Relaxed point defects in InGaO3 (R3c)

Each is one defect in a periodic cell, named by the atoms that it adds and removes. Nearby atoms may have rearranged, and its site needn't be the most stable one. Unless it was free, the lattice is the bulk crystal's, which may come from another functional.

O in place of one In atom (Ga16In15O49, charge -2, atomic moments summing to 0.9 μB), loosely relaxed in r2SCAN:
80
Lattice="-5.2527 -9.098 0 -10.5054 0 0 -5.2527 -3.0327 -9.1989" pbc="T T T"
Ga -7.885 -7.59 -9.174
Ga -5.266 -3.026 -9.152
O -16.372 -10.54 -8.285
O -11.161 -10.49 -8.322
O -8.944 -8.964 -8.266
O -14.184 -8.934 -8.279
O -11.421 -7.815 -8.299
O -13.764 -6.002 -8.3
O -6.336 -4.373 -8.275
O -14.064 -3.288 -8.275
O -8.823 -3.294 -8.294
O -16.694 -7.84 -8.247
O -8.497 -5.999 -8.247
O -11.589 -4.358 -8.243
In -18.355 -10.649 -7.631
In -15.752 -6.053 -7.55
In -10.499 -6.042 -7.605
In -13.147 -10.641 -7.543
Ga -10.566 -9.057 -6.987
Ga -15.792 -9.107 -6.886
Ga -13.177 -4.567 -6.837
Ga -7.856 -4.511 -6.843
O -14.766 -10.41 -5.967
O -17.535 -9.395 -5.99
O -12.189 -9.334 -5.982
O -15.171 -7.568 -5.954
O -9.859 -7.545 -5.999
O -12.052 -5.935 -5.979
O -14.774 -4.974 -5.973
O -9.602 -4.827 -5.971
O -12.519 -2.952 -5.955
O -7.451 -2.924 -5.951
O -9.497 -10.441 -5.923
O -6.831 -5.877 -5.944
O -4.991 -2.526 -5.924
In -13.179 -7.599 -5.285
In -7.863 -7.588 -5.285
In -10.481 -3.03 -5.288
Ga -10.517 -6.078 -4.603
Ga -5.233 -5.926 -4.604
Ga -7.769 -1.605 -4.592
Ga -13.139 -1.59 -4.52
O -13.736 -9.049 -3.68
O -8.511 -9.03 -3.684
O -11.564 -7.415 -3.675
O -6.314 -7.403 -3.682
O -8.818 -6.324 -3.686
O -11.142 -4.479 -3.682
O -11.407 -1.769 -3.665
O -14.042 -6.338 -3.641
O -8.959 -2.877 -3.643
O -5.86 -4.572 -3.476
O -3.577 -2.803 -3.469
O -6.254 -1.727 -3.501
In -15.733 -9.089 -3.007
In -10.507 -9.107 -2.981
In -13.126 -4.557 -2.962
In -7.865 -4.558 -2.994
Ga -5.246 -3.03 -2.462
Ga -13.129 -7.592 -2.295
Ga -7.87 -7.603 -2.298
Ga -10.486 -3.028 -2.28
O -6.815 -8.953 -1.389
O -14.833 -7.832 -1.378
O -9.578 -7.835 -1.394
O -12.487 -6.004 -1.357
O -7.282 -6.024 -1.355
O -9.442 -4.395 -1.384
O -9.861 -1.427 -1.368
O -12.083 -8.893 -1.323
O -4.151 -4.364 -1.324
O -12.144 -3.3 -1.323
O -6.941 -3.315 -1.348
O -4.648 -1.44 -1.334
In -5.265 -6.042 -0.775
In -10.491 -6.069 -0.683
In -2.644 -1.551 -0.699
In -7.854 -1.537 -0.703
Ga -7.88 -4.549 -0.007
Ga -5.246 -0.021 -0.004

Ga in place of one O atom (Ga17In16O47, charge +1), loosely relaxed in r2SCAN:
80
Lattice="-5.2527 -9.098 0 -10.5054 0 0 -5.2527 -3.0327 -9.1989" pbc="T T T"
Ga -7.917 -7.572 -9.163
Ga -13.15 -7.548 -9.197
Ga -10.523 -3.029 -9.179
O -16.394 -10.505 -8.275
O -9.043 -8.95 -8.287
O -14.384 -8.699 -8.29
O -13.764 -5.979 -8.272
O -11.534 -4.39 -8.269
O -13.883 -3.346 -8.332
O -11.45 -7.874 -8.247
O -16.792 -7.817 -8.211
O -8.531 -6.013 -8.249
O -6.389 -4.422 -8.195
O -8.901 -3.354 -8.216
In -13.444 -10.439 -7.797
Ga -11.262 -11.421 -7.649
In -18.422 -10.618 -7.628
In -15.758 -6.08 -7.573
In -10.502 -6.039 -7.579
Ga -15.881 -9.054 -6.883
Ga -7.887 -4.572 -6.857
Ga -13.125 -4.528 -6.907
Ga -10.602 -8.909 -6.796
O -9.858 -10.636 -6.41
O -14.723 -10.382 -6.014
O -17.576 -9.377 -5.974
O -12.049 -5.856 -5.974
O -14.814 -4.811 -5.973
O -7.074 -2.998 -5.984
O -15.191 -7.515 -5.917
O -9.865 -7.447 -5.933
O -6.813 -5.877 -5.906
O -9.554 -4.813 -5.926
O -12.533 -2.9 -5.945
O -12.199 -9.253 -5.85
In -7.879 -7.553 -5.265
In -13.162 -7.508 -5.289
In -10.466 -3.024 -5.348
In -5.16 -3.117 -5.063
Ga -13.055 -10.579 -4.631
Ga -5.256 -6.071 -4.582
Ga -10.49 -6.028 -4.555
Ga -12.989 -1.53 -4.504
O -8.558 -9.066 -3.779
O -8.862 -2.854 -3.775
O -13.701 -9.006 -3.684
O -6.34 -7.394 -3.666
O -14.041 -6.275 -3.699
O -11.115 -4.426 -3.678
O -11.323 -1.771 -3.698
O -11.535 -7.354 -3.625
O -8.799 -6.331 -3.623
O -5.826 -4.519 -3.553
O -3.61 -2.813 -3.638
O -6.149 -1.788 -3.616
In -15.703 -9.059 -3.153
In -10.493 -9.08 -2.976
In -13.095 -4.543 -2.963
In -7.869 -4.543 -3.011
Ga -13.065 -7.564 -2.333
Ga -7.857 -7.582 -2.27
Ga -10.489 -3.023 -2.321
Ga -5.236 -3.012 -2.192
O -6.798 -9.004 -1.533
O -14.794 -7.757 -1.526
O -9.754 -1.436 -1.48
O -12.03 -8.904 -1.375
O -12.523 -5.968 -1.351
O -9.423 -4.354 -1.429
O -4.156 -4.349 -1.352
O -12.167 -3.255 -1.366
O -4.608 -1.421 -1.364
O -9.535 -7.818 -1.325
O -7.243 -6.011 -1.305
O -6.924 -3.333 -1.34
In -10.536 -6.024 -0.727
In -5.233 -6.041 -0.737
In -7.779 -1.541 -0.706
In -2.618 -1.497 -0.646
Ga -15.532 -9.123 -0.33

Ga in place of one O atom (Ga17In16O47, charge +3), loosely relaxed in r2SCAN:
80
Lattice="-5.2527 -9.098 0 -10.5054 0 0 -5.2527 -3.0327 -9.1989" pbc="T T T"
Ga -13.155 -7.54 -9.158
Ga -15.748 -12.102 -9.147
Ga -7.894 -7.584 -9.137
O -9.051 -8.968 -8.252
O -14.268 -8.815 -8.255
O -6.197 -4.31 -8.341
O -14.295 -3.162 -8.293
O -16.371 -10.514 -8.239
O -11.44 -7.853 -8.249
O -16.74 -7.838 -8.216
O -8.5 -5.964 -8.243
O -13.78 -5.916 -8.245
O -11.626 -4.305 -8.217
O -8.78 -3.287 -8.231
In -13.205 -10.49 -7.721
In -18.373 -10.608 -7.611
In -15.773 -6.079 -7.562
In -10.526 -6.012 -7.586
Ga -5.648 -2.505 -7.496
Ga -15.792 -9.089 -6.869
Ga -7.919 -4.558 -6.857
Ga -10.536 -8.913 -6.811
Ga -13.146 -4.568 -6.819
O -9.755 -10.604 -6.231
O -7.002 -3 -6.066
O -14.656 -10.44 -6.003
O -12.22 -9.325 -5.995
O -12.055 -5.885 -5.959
O -6.81 -5.853 -5.963
O -9.583 -4.795 -5.969
O -12.574 -2.919 -5.966
O -17.519 -9.377 -5.95
O -15.161 -7.513 -5.916
O -9.857 -7.434 -5.943
O -14.845 -4.775 -5.935
In -13.131 -7.554 -5.278
In -7.869 -7.55 -5.286
In -10.505 -3.034 -5.347
In -5.167 -3.116 -4.916
Ga -13.097 -10.605 -4.611
Ga -15.748 -6.076 -4.566
Ga -10.494 -6.052 -4.545
Ga -13.039 -1.517 -4.517
O -8.866 -2.913 -3.791
O -8.562 -9.05 -3.737
O -13.706 -9.007 -3.705
O -6.35 -7.395 -3.688
O -14.05 -6.298 -3.653
O -11.125 -4.453 -3.672
O -11.353 -1.792 -3.723
O -11.563 -7.388 -3.644
O -8.8 -6.331 -3.639
O -6.196 -1.775 -3.582
O -5.837 -4.546 -3.496
O -3.606 -2.796 -3.547
In -15.718 -9.072 -3.278
In -7.877 -4.57 -2.956
In -10.521 -9.079 -2.942
In -13.097 -4.554 -2.928
Ga -13.127 -7.567 -2.296
Ga -7.885 -7.597 -2.298
Ga -10.48 -3.069 -2.345
Ga -5.263 -3.015 -2.113
O -9.721 -1.473 -1.583
O -6.815 -9.038 -1.532
O -14.9 -7.804 -1.478
O -9.423 -4.37 -1.376
O -12.098 -8.884 -1.325
O -9.559 -7.84 -1.329
O -7.254 -6.061 -1.282
O -12.537 -5.989 -1.316
O -4.145 -4.33 -1.295
O -12.145 -3.265 -1.346
O -6.948 -3.324 -1.288
O -4.67 -1.413 -1.285
In -10.522 -6.044 -0.698
In -5.246 -6.017 -0.744
In -7.82 -1.519 -0.667
In -2.657 -1.543 -0.684
Ga -15.709 -9.267 -0.515

Ga in place of one O atom (Ga17In16O47, charge +5), loosely relaxed in r2SCAN:
80
Lattice="-5.2527 -9.098 0 -10.5054 0 0 -5.2527 -3.0327 -9.1989" pbc="T T T"
Ga -15.721 -12.103 -9.153
Ga -13.135 -7.522 -9.143
O -11.134 -10.563 -8.368
O -6.086 -4.282 -8.442
O -14.152 -3.071 -8.421
O -11.328 -7.906 -8.286
O -16.727 -7.822 -8.253
O -8.418 -5.931 -8.276
O -16.295 -10.494 -8.244
O -14.205 -8.821 -8.233
O -13.731 -5.895 -8.219
O -11.576 -4.315 -8.217
O -8.737 -3.277 -8.227
In -13.189 -10.546 -7.633
In -15.741 -6.078 -7.617
In -10.455 -6.054 -7.616
In -18.209 -10.722 -7.531
Ga -5.237 -2.99 -7.28
Ga -15.74 -9.056 -6.874
Ga -7.894 -4.545 -6.858
Ga -10.675 -9.076 -6.793
Ga -13.046 -4.603 -6.831
O -9.592 -10.581 -6.219
O -6.912 -2.984 -6.17
O -9.814 -7.567 -6.11
O -14.889 -4.466 -6.143
O -14.666 -10.414 -5.954
O -17.51 -9.359 -6.026
O -15.146 -7.435 -5.956
O -11.996 -5.913 -5.971
O -6.76 -5.829 -5.99
O -9.552 -4.819 -5.978
O -12.286 -9.359 -5.948
O -12.518 -2.972 -5.919
In -13.136 -7.521 -5.281
In -7.88 -7.535 -5.339
In -10.464 -3.039 -5.328
In -5.259 -3.01 -4.756
Ga -5.296 -6.053 -4.577
Ga -10.494 -6.02 -4.56
Ga -13.158 -10.505 -4.53
Ga -13.061 -1.496 -4.521
O -8.566 -9.023 -3.76
O -14.059 -6.187 -3.767
O -8.858 -2.869 -3.772
O -13.73 -8.902 -3.686
O -11.56 -7.351 -3.661
O -6.37 -7.374 -3.73
O -8.809 -6.311 -3.702
O -11.087 -4.42 -3.666
O -11.363 -1.756 -3.744
O -3.626 -2.763 -3.495
O -6.272 -1.696 -3.515
O -5.835 -4.543 -3.447
In -15.744 -9.04 -3.279
In -13.071 -4.521 -3.017
In -10.514 -9.039 -2.933
In -7.906 -4.542 -2.945
Ga -7.916 -7.562 -2.36
Ga -13.09 -7.516 -2.295
Ga -10.448 -2.972 -2.346
Ga -5.209 -3.014 -1.987
O -6.794 -8.92 -1.565
O -9.727 -1.35 -1.59
O -14.854 -7.663 -1.537
O -7.355 -5.991 -1.358
O -12.147 -3.151 -1.424
O -12.07 -8.84 -1.317
O -9.543 -7.833 -1.343
O -12.503 -5.922 -1.312
O -9.441 -4.285 -1.337
O -4.628 -1.386 -1.269
O -4.098 -4.369 -1.204
O -6.918 -3.307 -1.248
In -5.373 -5.994 -0.866
In -10.458 -6.038 -0.711
In -7.82 -1.481 -0.694
In -2.601 -1.399 -0.702
Ga -15.698 -9.04 -0.526
Ga -12.935 -4.318 -0.141

Ga in place of one O atom (Ga17In16O47, charge +4, atomic moments summing to 0.6 μB), loosely relaxed in r2SCAN:
80
Lattice="-5.2527 -9.098 0 -10.5054 0 0 -5.2527 -3.0327 -9.1989" pbc="T T T"
Ga -15.727 -12.094 -9.145
Ga -13.122 -7.526 -9.142
O -11.139 -10.596 -8.36
O -6.097 -4.294 -8.42
O -14.147 -3.102 -8.4
O -11.335 -7.9 -8.263
O -16.693 -7.825 -8.257
O -8.427 -5.951 -8.261
O -16.294 -10.49 -8.245
O -14.189 -8.824 -8.232
O -13.725 -5.895 -8.23
O -11.562 -4.328 -8.244
O -8.734 -3.284 -8.234
In -18.328 -10.472 -7.679
In -13.182 -10.552 -7.63
In -15.727 -6.079 -7.613
In -10.466 -6.048 -7.6
Ga -5.222 -2.997 -7.26
Ga -15.739 -9.065 -6.872
Ga -13.048 -4.513 -6.87
Ga -7.891 -4.547 -6.859
Ga -10.641 -9.069 -6.784
O -6.923 -2.985 -6.16
O -9.637 -10.598 -6.143
O -9.845 -7.531 -6.05
O -14.888 -4.468 -6.131
O -14.657 -10.417 -5.956
O -17.475 -9.323 -5.985
O -12.277 -9.349 -5.954
O -15.138 -7.433 -5.954
O -12.021 -5.858 -5.976
O -6.759 -5.831 -5.983
O -9.553 -4.805 -5.978
O -12.519 -2.873 -6.016
In -10.496 -3.028 -5.351
In -13.124 -7.504 -5.299
In -7.882 -7.529 -5.326
In -5.268 -3.007 -4.741
Ga -18.321 -10.601 -4.589
Ga -5.288 -6.058 -4.568
Ga -10.494 -6.021 -4.567
Ga -13.161 -10.51 -4.539
O -8.56 -9.03 -3.764
O -14.056 -6.194 -3.76
O -8.864 -2.877 -3.781
O -13.739 -8.905 -3.702
O -11.561 -7.36 -3.675
O -6.364 -7.373 -3.716
O -8.807 -6.307 -3.688
O -11.097 -4.418 -3.684
O -11.382 -1.772 -3.742
O -5.837 -4.545 -3.452
O -3.615 -2.764 -3.501
O -6.288 -1.696 -3.496
In -15.754 -9.058 -3.282
In -13.072 -4.519 -3
In -10.503 -9.043 -2.938
In -7.899 -4.542 -2.941
Ga -10.457 -2.992 -2.352
Ga -7.896 -7.565 -2.348
Ga -13.093 -7.526 -2.311
Ga -5.208 -3.02 -1.982
O -6.795 -8.948 -1.558
O -9.732 -1.372 -1.593
O -14.858 -7.698 -1.546
O -12.478 -5.932 -1.354
O -12.142 -3.194 -1.391
O -12.067 -8.844 -1.33
O -9.533 -7.835 -1.348
O -7.313 -5.998 -1.346
O -9.43 -4.3 -1.35
O -6.918 -3.309 -1.25
O -4.624 -1.39 -1.274
O -4.103 -4.379 -1.217
In -5.328 -6.023 -0.789
In -10.448 -6.043 -0.706
In -7.82 -1.481 -0.7
In -2.6 -1.44 -0.701
Ga -15.696 -9.07 -0.514
Ga -12.972 -4.394 -0.093

In in place of one O atom (Ga16In17O47, charge +3), loosely relaxed in r2SCAN:
80
Lattice="-5.2527 -9.098 0 -10.5054 0 0 -5.2527 -3.0327 -9.1989" pbc="T T T"
Ga -15.738 -12.107 -9.16
Ga -13.14 -7.543 -9.158
Ga -7.9 -7.585 -9.137
O -6.184 -4.366 -8.424
O -13.77 -5.916 -8.259
O -14.202 -3.187 -8.343
O -16.333 -10.512 -8.233
O -9.047 -8.983 -8.234
O -14.287 -8.771 -8.243
O -16.751 -7.838 -8.216
O -11.426 -7.847 -8.24
O -8.504 -5.964 -8.242
O -11.605 -4.303 -8.228
O -8.775 -3.296 -8.221
In -13.345 -10.479 -7.662
In -10.908 -11.475 -7.562
In -18.331 -10.603 -7.615
In -15.766 -6.082 -7.577
In -10.53 -6.006 -7.59
Ga -15.827 -9.045 -6.86
Ga -10.513 -8.882 -6.78
Ga -13.15 -4.562 -6.845
Ga -7.944 -4.566 -6.838
O -9.621 -10.514 -6.055
O -14.704 -10.403 -5.965
O -12.214 -9.336 -5.998
O -12.068 -5.883 -5.97
O -6.809 -5.846 -5.972
O -9.608 -4.79 -5.965
O -14.86 -4.747 -5.959
O -7.089 -3.008 -5.982
O -12.574 -2.921 -5.985
O -17.516 -9.351 -5.947
O -15.158 -7.49 -5.915
O -9.851 -7.403 -5.931
In -13.124 -7.556 -5.278
In -7.869 -7.535 -5.267
In -10.532 -3.033 -5.338
In -5.196 -3.115 -4.907
Ga -15.743 -6.069 -4.57
Ga -13.104 -1.509 -4.551
Ga -7.856 -1.53 -4.583
Ga -10.498 -6.049 -4.544
O -8.894 -2.933 -3.791
O -13.712 -9.009 -3.712
O -8.553 -9.027 -3.708
O -6.346 -7.383 -3.686
O -14.049 -6.298 -3.659
O -11.14 -4.463 -3.674
O -11.402 -1.798 -3.732
O -11.562 -7.393 -3.649
O -8.804 -6.326 -3.631
O -6.209 -1.78 -3.559
O -5.834 -4.553 -3.493
O -3.63 -2.807 -3.535
In -15.738 -9.085 -3.325
In -7.875 -4.574 -2.95
In -10.515 -9.08 -2.942
In -13.104 -4.562 -2.924
Ga -10.484 -3.091 -2.362
Ga -13.13 -7.577 -2.3
Ga -7.876 -7.606 -2.288
Ga -5.241 -3.03 -2.115
O -9.67 -1.51 -1.644
O -6.794 -9.053 -1.544
O -14.895 -7.828 -1.489
O -9.421 -4.377 -1.377
O -12.145 -3.286 -1.355
O -12.077 -8.883 -1.334
O -9.546 -7.84 -1.312
O -7.253 -6.064 -1.274
O -12.54 -6.005 -1.307
O -4.145 -4.354 -1.284
O -6.93 -3.341 -1.291
O -4.656 -1.42 -1.286
In -10.524 -6.041 -0.704
In -5.245 -6.044 -0.731
In -2.644 -1.553 -0.695
In -7.78 -1.529 -0.684
Ga -10.412 -0.251 -0.581

In in place of one O atom (Ga16In17O47, charge +5), loosely relaxed in r2SCAN:
80
Lattice="-5.2527 -9.098 0 -10.5054 0 0 -5.2527 -3.0327 -9.1989" pbc="T T T"
Ga -15.732 -12.105 -9.149
Ga -13.148 -7.563 -9.119
Ga -7.904 -7.589 -9.143
O -6.087 -4.39 -8.599
O -14.176 -3.048 -8.559
O -9.087 -9.014 -8.267
O -16.293 -10.529 -8.201
O -14.262 -8.813 -8.196
O -16.769 -7.888 -8.216
O -11.434 -7.911 -8.238
O -8.496 -5.955 -8.244
O -13.768 -5.889 -8.227
O -11.599 -4.322 -8.221
O -8.717 -3.285 -8.227
In -18.299 -10.56 -7.651
In -15.77 -6.157 -7.635
In -10.53 -6.055 -7.601
In -13.399 -10.544 -7.492
In -5.287 -3.045 -7.282
Ga -15.835 -9.048 -6.844
Ga -10.502 -8.929 -6.793
Ga -13.065 -4.598 -6.816
Ga -8.003 -4.599 -6.833
O -9.699 -10.568 -6.138
O -12.226 -9.402 -6.051
O -14.888 -4.574 -6.051
O -7.067 -2.988 -6.121
O -12.05 -5.911 -5.962
O -6.786 -5.829 -6.019
O -9.64 -4.799 -5.97
O -12.589 -2.909 -6.009
O -14.756 -10.375 -5.854
O -17.533 -9.349 -5.943
O -15.164 -7.457 -5.927
O -9.862 -7.429 -5.945
In -13.125 -7.565 -5.301
In -7.887 -7.52 -5.28
In -10.557 -3.049 -5.311
In -5.267 -3.013 -4.716
Ga -5.266 -6.055 -4.574
Ga -10.505 -6.052 -4.537
Ga -13.092 -1.502 -4.545
Ga -7.916 -1.482 -4.491
O -8.87 -2.962 -3.818
O -8.574 -9.033 -3.73
O -13.726 -8.943 -3.718
O -11.584 -7.387 -3.666
O -6.374 -7.368 -3.714
O -14.057 -6.232 -3.729
O -11.129 -4.455 -3.662
O -11.416 -1.799 -3.708
O -8.814 -6.323 -3.631
O -5.855 -4.562 -3.462
O -3.621 -2.76 -3.485
O -6.291 -1.717 -3.462
In -15.766 -9.067 -3.425
In -10.513 -9.03 -2.916
In -7.895 -4.585 -2.907
In -13.096 -4.543 -2.931
Ga -13.132 -7.552 -2.304
Ga -7.892 -7.59 -2.292
Ga -10.483 -3.082 -2.335
Ga -5.242 -2.999 -1.991
O -9.626 -1.485 -1.729
O -14.937 -7.753 -1.581
O -6.809 -8.995 -1.522
O -12.081 -8.857 -1.322
O -9.549 -7.836 -1.311
O -12.543 -5.994 -1.311
O -9.425 -4.363 -1.325
O -4.122 -4.319 -1.271
O -12.136 -3.288 -1.337
O -4.652 -1.386 -1.25
O -7.264 -6.08 -1.247
O -6.928 -3.357 -1.242
In -5.245 -5.983 -0.811
Ga -15.634 -9.284 -0.709
In -10.518 -6.058 -0.696
In -7.773 -1.525 -0.699
In -2.627 -1.543 -0.729

In in place of one O atom (Ga16In17O47, charge +4, atomic moments summing to 0.7 μB), loosely relaxed in r2SCAN:
80
Lattice="-5.2527 -9.098 0 -10.5054 0 0 -5.2527 -3.0327 -9.1989" pbc="T T T"
Ga -15.721 -12.106 -9.146
Ga -13.15 -7.558 -9.132
Ga -7.899 -7.586 -9.135
O -6.121 -4.391 -8.549
O -14.151 -3.115 -8.476
O -16.305 -10.521 -8.223
O -9.066 -9.008 -8.244
O -14.257 -8.816 -8.212
O -16.751 -7.866 -8.222
O -11.434 -7.894 -8.233
O -8.505 -5.963 -8.231
O -13.769 -5.905 -8.25
O -11.597 -4.312 -8.231
O -8.725 -3.291 -8.211
In -18.298 -10.575 -7.634
In -13.291 -10.52 -7.573
In -15.772 -6.111 -7.617
In -10.546 -6.038 -7.593
In -5.441 -2.781 -7.374
Ga -15.804 -9.05 -6.857
Ga -13.126 -4.558 -6.853
Ga -10.495 -8.927 -6.783
Ga -7.997 -4.594 -6.813
O -9.633 -10.529 -6.055
O -14.939 -4.533 -6.119
O -12.204 -9.378 -6.017
O -12.085 -5.88 -5.974
O -6.802 -5.844 -5.993
O -9.643 -4.8 -5.959
O -7.108 -3.013 -6.003
O -12.576 -2.911 -6
O -14.71 -10.396 -5.919
O -17.505 -9.345 -5.948
O -15.156 -7.447 -5.936
O -9.87 -7.417 -5.939
In -13.123 -7.559 -5.302
In -7.888 -7.537 -5.28
In -10.547 -3.034 -5.326
In -5.239 -3.062 -4.765
Ga -5.277 -6.07 -4.574
Ga -13.109 -1.509 -4.559
Ga -10.509 -6.046 -4.54
Ga -7.897 -1.51 -4.538
O -8.895 -2.947 -3.79
O -13.728 -8.968 -3.727
O -8.567 -9.032 -3.724
O -11.582 -7.389 -3.665
O -6.368 -7.384 -3.708
O -14.064 -6.241 -3.729
O -11.138 -4.459 -3.665
O -11.419 -1.803 -3.722
O -8.814 -6.325 -3.633
O -5.849 -4.574 -3.464
O -3.623 -2.781 -3.486
O -6.267 -1.747 -3.49
In -15.761 -9.083 -3.382
In -10.516 -9.055 -2.93
In -13.1 -4.555 -2.924
In -7.891 -4.582 -2.923
Ga -13.128 -7.567 -2.309
Ga -7.887 -7.599 -2.294
Ga -10.485 -3.084 -2.346
Ga -5.236 -3.015 -2.019
O -9.65 -1.486 -1.695
O -6.799 -9.02 -1.545
O -14.915 -7.776 -1.549
O -12.076 -8.869 -1.34
O -9.547 -7.842 -1.316
O -7.262 -6.075 -1.264
O -12.542 -6.004 -1.314
O -9.425 -4.37 -1.343
O -4.133 -4.344 -1.264
O -6.928 -3.355 -1.258
O -12.142 -3.291 -1.342
O -4.646 -1.399 -1.258
In -5.252 -6.017 -0.758
Ga -15.643 -9.291 -0.653
In -10.517 -6.056 -0.698
In -7.774 -1.525 -0.704
In -2.627 -1.546 -0.707
